Relaxed structures: Ba3FeNb2O9

In Ba3FeNb2O9, one Nb atom in 6 was replaced by Ti, Mo or Hf. All runs used one cell of 45 atoms, in which the atoms and the lattice relaxed.

Ti substituting for Nb in Ba3FeNb2O9 (P-3m1), 1 in 6, spin-polarized, relaxed in r2SCAN:
{"group": "R3", "cell": {"a": 9.975, "c": 21.208}, "sites": [["Ba", "3a", 0, 0, 0.2207], ["Ba", "3a", 0, 0, 0.5551], ["Ba", "3a", 0, 0, 0.8902], ["Ba", "9b", 0.0001, 0.6696, 0.0005], ["Ba", "9b", 0.0039, 0.3368, 0.7783], ["Fe", "9b", 0.0004, 0.6656, 0.8331], ["Nb", "3a", 0, 0, 0.3919], ["Nb", "3a", 0, 0, 0.7259], ["Nb", "9b", 0.0024, 0.3357, 0.6087], ["O", "9b", 0.0001, 0.4983, 0.2235], ["O", "9b", 0.0001, 0.4954, 0.5574], ["O", "9b", 0.0003, 0.1661, 0.6664], ["O", "9b", 0.0004, 0.1669, 0.3332], ["O", "9b", 0.0006, 0.8374, 0.7755], ["O", "9b", 0.0006, 0.839, 0.1088], ["O", "9b", 0.1617, 0.3337, 0.2245], ["O", "9b", 0.1633, 0.1621, 0.442], ["O", "9b", 0.1652, 0.4978, 0.6661], ["Ti", "3a", 0, 0, 0.0617]]}

Ti substituting for Nb in Ba3FeNb2O9 (P-3m1), 1 in 6, spin-polarized, relaxed in PBEsol:
{"group": "R3", "cell": {"a": 9.901, "c": 21.044}, "sites": [["Ba", "3a", 0, 0, 0.2199], ["Ba", "3a", 0, 0, 0.5549], ["Ba", "3a", 0, 0, 0.8898], ["Ba", "9b", 0, 0.3288, 0.1118], ["Ba", "9b", 0.0001, 0.6699, 0.0006], ["Fe", "9b", 0.0014, 0.6695, 0.1662], ["Nb", "3a", 0, 0, 0.3918], ["Nb", "3a", 0, 0, 0.726], ["Nb", "9b", 0.0027, 0.3356, 0.6087], ["O", "9b", 0, 0.4968, 0.8906], ["O", "9b", 0.0002, 0.8382, 0.1087], ["O", "9b", 0.0003, 0.8362, 0.7762], ["O", "9b", 0.0006, 0.1666, 0.3334], ["O", "9b", 0.0007, 0.4977, 0.2236], ["O", "9b", 0.164, 0.3339, 0.8902], ["O", "9b", 0.164, 0.1634, 0.4427], ["O", "9b", 0.1652, 0.4985, 0.666], ["O", "9b", 0.1663, 0.0005, 0.6667], ["Ti", "3a", 0, 0, 0.061]]}

Mo substituting for Nb in Ba3FeNb2O9 (P-3m1), 1 in 6, spin-polarized, relaxed in r2SCAN (doubtful):
{"group": "R3", "cell": {"a": 9.988, "c": 21.214}, "sites": [["Ba", "3a", 0, 0, 0.2208], ["Ba", "3a", 0, 0, 0.5546], ["Ba", "3a", 0, 0, 0.8887], ["Ba", "9b", 0.0003, 0.668, 0.9997], ["Ba", "9b", 0.0003, 0.3322, 0.1116], ["Fe", "9b", 0.0005, 0.6736, 0.1644], ["Mo", "3a", 0, 0, 0.059], ["Nb", "3a", 0, 0, 0.3916], ["Nb", "3a", 0, 0, 0.7256], ["Nb", "9b", 0.0026, 0.3348, 0.6081], ["O", "9b", 0.0001, 0.8375, 0.4424], ["O", "9b", 0.0001, 0.4969, 0.2241], ["O", "9b", 0.0003, 0.8346, 0.111], ["O", "9b", 0.0005, 0.4962, 0.5577], ["O", "9b", 0.0007, 0.1665, 0.3334], ["O", "9b", 0.1623, 0.3339, 0.2247], ["O", "9b", 0.1627, 0.1624, 0.7758], ["O", "9b", 0.1641, 0.497, 0.6668], ["O", "9b", 0.1662, 0.0003, 0.6668]]}

Mo substituting for Nb in Ba3FeNb2O9 (P-3m1), 1 in 6, spin-polarized, relaxed in PBEsol (doubtful):
{"group": "R3", "cell": {"a": 9.915, "c": 21.076}, "sites": [["Ba", "3a", 0, 0, 0.2217], ["Ba", "3a", 0, 0, 0.5547], ["Ba", "3a", 0, 0, 0.8877], ["Ba", "9b", 0.0001, 0.6674, 0.3328], ["Ba", "9b", 0.0001, 0.3339, 0.4453], ["Fe", "9b", 0, 0.6725, 0.498], ["Mo", "3a", 0, 0, 0.3927], ["Nb", "3a", 0, 0, 0.059], ["Nb", "3a", 0, 0, 0.7253], ["Nb", "9b", 0.0017, 0.3344, 0.9413], ["O", "9b", 0.0001, 0.8377, 0.443], ["O", "9b", 0.0002, 0.4972, 0.8909], ["O", "9b", 0.0004, 0.4957, 0.2243], ["O", "9b", 0.0005, 0.8366, 0.1092], ["O", "9b", 0.1639, 0.1634, 0.776], ["O", "9b", 0.1642, 0.3338, 0.891], ["O", "9b", 0.166, 0, 0.3343], ["O", "9b", 0.1667, 0.5, 0.6668], ["O", "9b", 0.1667, 0.0001, 0.6668]]}

Hf substituting for Nb in Ba3FeNb2O9 (P-3m1), 1 in 6, spin-polarized, relaxed in r2SCAN:
{"group": "R3", "cell": {"a": 10.027, "c": 21.317}, "sites": [["Ba", "3a", 0, 0, 0.2212], ["Ba", "3a", 0, 0, 0.5547], ["Ba", "3a", 0, 0, 0.8877], ["Ba", "9b", 0, 0.3328, 0.1117], ["Ba", "9b", 0.0002, 0.6662, 0.0001], ["Fe", "9b", 0.0004, 0.6682, 0.1659], ["Hf", "3a", 0, 0, 0.0586], ["Nb", "3a", 0, 0, 0.3918], ["Nb", "3a", 0, 0, 0.7253], ["Nb", "9b", 0.0009, 0.3336, 0.6078], ["O", "9b", 0.0001, 0.4978, 0.2236], ["O", "9b", 0.0004, 0.8309, 0.1123], ["O", "9b", 0.0005, 0.1671, 0.3328], ["O", "9b", 0.001, 0.1663, 0.6663], ["O", "9b", 0.0011, 0.8393, 0.4416], ["O", "9b", 0.0019, 0.4951, 0.5582], ["O", "9b", 0.1622, 0.1604, 0.7751], ["O", "9b", 0.1629, 0.3358, 0.2251], ["O", "9b", 0.1632, 0.4948, 0.6663]]}

Hf substituting for Nb in Ba3FeNb2O9 (P-3m1), 1 in 6, spin-polarized, relaxed in PBEsol:
{"group": "R3", "cell": {"a": 9.951, "c": 21.157}, "sites": [["Ba", "3a", 0, 0, 0.2207], ["Ba", "3a", 0, 0, 0.5545], ["Ba", "3a", 0, 0, 0.8875], ["Ba", "9b", 0.0001, 0.3322, 0.112], ["Ba", "9b", 0.0001, 0.6663, 0.0001], ["Fe", "9b", 0.0006, 0.6672, 0.1661], ["Hf", "3a", 0, 0, 0.0585], ["Nb", "3a", 0, 0, 0.3917], ["Nb", "3a", 0, 0, 0.7253], ["Nb", "9b", 0.0004, 0.3334, 0.6078], ["O", "9b", 0.0001, 0.1659, 0.6665], ["O", "9b", 0.0004, 0.8305, 0.1121], ["O", "9b", 0.0006, 0.4975, 0.2235], ["O", "9b", 0.0008, 0.1668, 0.333], ["O", "9b", 0.0011, 0.4963, 0.5576], ["O", "9b", 0.0013, 0.8382, 0.4423], ["O", "9b", 0.1626, 0.4946, 0.6659], ["O", "9b", 0.1634, 0.1616, 0.7759], ["O", "9b", 0.1649, 0.3355, 0.2246]]}
